Relaxed structures: P4/mmm NbIr(101) on F-43m AlSb(110)

8 cells of NbIr(101) on 4 of AlSb(110), with [12-1] along [1-1-2]; the film is strained by +1.3% and −3.1% in the plane and +1.0% along its normal. The learned potential PET-MAD placed the film on the substrate, for up to three pairs of terminations. DFT then relaxed up to 6 Å on each side of the interface, with the rest of the substrate held and the rest of the film rigid, and the same atoms of each slab alone.

The interface (44 Al, 48 Ir, 48 Nb and 44 Sb atoms), relaxed in r2SCAN+rVV10:
184
Lattice="4.3594 6.1652 0 -13.0783 6.1652 0 0 0 50.4" pbc="T T F"
Sb -2.184 1.735 7.218
Sb -10.903 7.9 7.218
Sb -6.543 7.9 7.218
Sb -2.184 7.9 7.218
Al -0.007 0.486 8.028
Al -8.726 6.652 8.028
Al -4.366 6.652 8.028
Al -0.007 6.652 8.028
Al -2.177 3.056 9.545
Al -10.896 9.221 9.545
Al -6.537 9.221 9.545
Al -2.177 9.221 9.545
Sb -8.717 4.606 9.684
Sb -4.357 4.606 9.684
Sb 0.002 4.606 9.684
Sb -8.717 10.772 9.684
Al -0.001 0.02 11.844
Sb -2.178 1.571 11.798
Al -8.72 6.186 11.844
Al -4.36 6.186 11.844
Al -0.001 6.186 11.844
Sb -10.897 7.736 11.798
Sb -6.538 7.736 11.798
Sb -2.178 7.736 11.798
Al -6.539 3.083 14.001
Al -2.18 3.083 14.001
Al 2.18 3.083 14.001
Sb -8.719 4.624 14.001
Sb -4.359 4.624 14.001
Sb 0 4.624 14.001
Al -6.539 9.248 14.001
Sb -8.719 10.789 14.001
Al 0 0 16.18
Sb -2.18 1.541 16.18
Al -8.719 6.165 16.18
Al -4.359 6.165 16.18
Al 0 6.165 16.18
Sb -10.899 7.706 16.18
Sb -6.539 7.707 16.18
Sb -2.18 7.707 16.18
Al -6.539 3.083 18.36
Al -2.18 3.083 18.36
Al 2.18 3.083 18.36
Sb -8.719 4.624 18.36
Sb -4.359 4.624 18.36
Sb 0 4.624 18.36
Al -6.539 9.248 18.36
Sb -8.719 10.789 18.36
Al 0 0 20.54
Sb -2.18 1.541 20.54
Al -8.719 6.165 20.54
Al -4.359 6.165 20.54
Al 0 6.165 20.54
Sb -10.899 7.706 20.54
Sb -6.539 7.707 20.54
Sb -2.18 7.707 20.54
Al -6.539 3.083 22.72
Al -2.18 3.083 22.72
Al 2.18 3.083 22.72
Sb -8.719 4.624 22.72
Sb -4.359 4.624 22.72
Sb 0 4.624 22.72
Al -6.539 9.248 22.72
Sb -8.719 10.789 22.72
Sb -10.831 7.605 24.784
Al 0.005 0.02 24.895
Sb -2.175 1.564 24.91
Al -4.39 6.154 24.887
Al -0.009 6.237 24.868
Sb -6.548 7.691 24.868
Sb -2.218 7.708 24.918
Al -8.659 6.069 24.958
Al 2.179 3.122 26.776
Al -2.219 3.256 26.967
Sb 0.048 4.639 27
Al -6.583 9.318 26.952
Sb -4.49 4.635 27.061
Sb -8.748 10.834 27.083
Sb -8.675 4.553 27.198
Al -2.178 9.084 27.211
Sb -10.993 7.733 28.901
Sb -1.88 7.278 29.237
Sb -6.536 7.856 29.207
Al -4.413 6.155 29.268
Al -8.922 6.07 29.414
Sb -2.205 2.408 29.491
Al -8.035 11.657 29.546
Al 0.258 4.659 29.675
Nb -9.739 8.69 31.302
Nb 0.519 1.714 31.358
Ir -10.495 5.992 31.431
Ir -7.737 6.871 31.443
Ir -3.866 3.061 31.539
Ir -1.169 3.796 31.514
Nb -6.764 9.542 31.486
Nb -8.472 4.104 31.58
Nb -5.842 4.867 31.613
Nb -3.024 5.677 31.55
Nb -0.321 6.524 31.584
Nb 2.353 6.923 31.641
Ir -4.976 7.564 31.584
Ir -2.276 8.453 31.588
Ir 1.565 4.356 31.763
Ir -8.802 11.197 31.756
Ir -10.867 7.863 33.594
Ir -8.132 8.675 33.64
Ir -0.47 0.799 33.822
Nb -2.435 2.743 33.818
Ir -4.301 4.723 33.809
Ir -1.56 5.471 33.819
Nb -8.907 5.916 33.813
Nb -6.287 6.66 33.85
Nb -0.707 8.19 33.818
Ir -5.383 9.332 33.792
Nb 0.178 3.474 33.904
Ir -7.015 3.923 33.866
Ir 1.148 6.204 33.899
Nb -3.489 7.412 33.856
Nb -7.171 11.329 33.927
Nb 3.023 4.29 34.029
Ir -3.527 1.681 36.158
Ir -0.802 2.452 36.158
Ir 1.922 3.222 36.158
Nb -5.434 3.608 36.158
Nb -2.71 4.378 36.158
Ir -10.066 4.764 36.158
Nb 0.015 5.149 36.158
Ir -7.341 5.534 36.158
Nb 2.74 5.92 36.158
Ir -4.617 6.305 36.158
Nb -11.973 6.69 36.158
Ir -1.892 7.076 36.158
Nb -9.249 7.461 36.158
Nb -6.524 8.232 36.158
Nb -3.799 9.002 36.158
Ir -8.431 10.158 36.158
Nb -2.005 1.39 38.475
Nb 0.72 2.16 38.475
Ir -3.912 3.316 38.475
Ir -1.188 4.087 38.475
Nb -8.544 4.472 38.475
Ir 1.537 4.858 38.475
Nb -5.82 5.243 38.475
Nb -3.095 6.013 38.475
Ir -10.452 6.399 38.475
Nb -0.37 6.784 38.475
Ir -7.727 7.17 38.475
Ir -5.002 7.94 38.475
Ir -2.278 8.711 38.475
Nb -9.634 9.096 38.475
Nb -6.909 9.867 38.475
Ir -8.817 11.793 38.475
Nb -2.307 3.035 40.717
Nb 0.418 3.806 40.717
Nb 3.142 4.577 40.717
Nb -8.846 6.118 40.717
Nb -6.121 6.889 40.717
Nb -3.397 7.659 40.717
Nb -0.672 8.43 40.717
Nb -7.211 11.512 40.717
Ir -0.433 1.066 40.944
Ir -6.972 4.149 40.944
Ir -4.247 4.92 40.944
Ir -1.523 5.69 40.944
Ir 1.202 6.461 40.944
Ir -10.787 8.002 40.944
Ir -8.062 8.773 40.944
Ir -5.337 9.543 40.944
Ir -3.697 2.683 42.986
Ir -0.973 3.454 42.986
Ir 1.752 4.224 42.986
Ir -10.236 5.765 42.986
Ir -7.512 6.536 42.986
Ir -4.787 7.307 42.986
Ir -2.062 8.077 42.986
Ir -8.602 11.16 42.986
Nb 0.921 1.518 43.184
Nb -5.619 4.6 43.184
Nb -2.894 5.371 43.184
Nb -0.169 6.141 43.184
Nb 2.555 6.912 43.184
Nb -9.433 8.453 43.184
Nb -6.708 9.224 43.184
Nb -3.984 9.995 43.184

The strained slab of P4/mmm NbIr(101) alone (48 Ir and 48 Nb atoms), relaxed in r2SCAN+rVV10:
96
Lattice="4.3594 6.1652 0 -13.0783 6.1652 0 0 0 25.6" pbc="T T F"
Nb -5.682 4.264 6.893
Nb -2.976 5.027 6.895
Nb -0.242 5.8 6.901
Nb 2.502 6.579 6.899
Nb -12.222 7.347 6.893
Nb -9.516 8.11 6.895
Nb -6.781 8.883 6.901
Nb -4.038 9.662 6.899
Ir -3.78 2.313 7.166
Ir -1.057 3.097 7.171
Ir 1.668 3.872 7.169
Ir -10.319 5.395 7.165
Ir -7.596 6.18 7.171
Ir -4.872 6.955 7.17
Ir -2.145 7.711 7.164
Ir -8.684 10.794 7.164
Ir -0.51 0.872 9.185
Ir -7.049 3.955 9.184
Ir -4.325 4.724 9.185
Ir -1.6 5.491 9.183
Ir 1.125 6.263 9.182
Ir -10.864 7.806 9.185
Ir -8.139 8.573 9.182
Ir -5.414 9.345 9.182
Nb -2.464 2.775 9.408
Nb 0.269 3.547 9.409
Nb 2.997 4.32 9.407
Nb -9.003 5.857 9.408
Nb -6.271 6.63 9.409
Nb -3.542 7.403 9.408
Nb -0.825 8.171 9.406
Nb -7.365 11.254 9.406
Ir -3.556 1.715 11.641
Ir -0.832 2.486 11.641
Ir 1.893 3.256 11.641
Nb -5.464 3.642 11.641
Nb -2.739 4.412 11.641
Ir -10.096 4.798 11.641
Nb -0.014 5.183 11.641
Ir -7.371 5.568 11.641
Nb 2.71 5.954 11.641
Ir -4.646 6.339 11.641
Nb -12.003 6.724 11.641
Ir -1.922 7.11 11.641
Nb -9.278 7.495 11.641
Nb -6.553 8.266 11.641
Nb -3.829 9.036 11.641
Ir -8.461 10.192 11.641
Nb -2.035 1.424 13.958
Nb 0.69 2.194 13.958
Ir -3.942 3.35 13.958
Ir -1.217 4.121 13.958
Nb -8.574 4.506 13.958
Ir 1.508 4.891 13.958
Nb -5.849 5.277 13.958
Nb -3.124 6.048 13.958
Ir -10.481 6.433 13.958
Nb -0.4 6.818 13.958
Ir -7.756 7.204 13.958
Ir -5.032 7.974 13.958
Ir -2.307 8.745 13.958
Nb -9.664 9.13 13.958
Nb -6.939 9.901 13.958
Ir -8.846 11.827 13.958
Nb -2.336 3.069 16.199
Nb 0.388 3.84 16.199
Nb 3.113 4.611 16.199
Nb -8.876 6.152 16.199
Nb -6.151 6.923 16.199
Nb -3.426 7.693 16.199
Nb -0.702 8.464 16.199
Nb -7.241 11.546 16.199
Ir -0.462 1.1 16.426
Ir -7.002 4.183 16.426
Ir -4.277 4.954 16.426
Ir -1.552 5.724 16.426
Ir 1.172 6.495 16.426
Ir -10.816 8.036 16.426
Ir -8.091 8.807 16.426
Ir -5.367 9.578 16.426
Ir -3.727 2.717 18.468
Ir -1.002 3.488 18.468
Ir 1.723 4.258 18.468
Ir -10.266 5.799 18.468
Ir -7.541 6.57 18.468
Ir -4.817 7.341 18.468
Ir -2.092 8.111 18.468
Ir -8.631 11.194 18.468
Nb 0.891 1.552 18.667
Nb -5.648 4.634 18.667
Nb -2.923 5.405 18.667
Nb -0.199 6.175 18.667
Nb 2.526 6.946 18.667
Nb -9.462 8.487 18.667
Nb -6.738 9.258 18.667
Nb -4.013 10.029 18.667
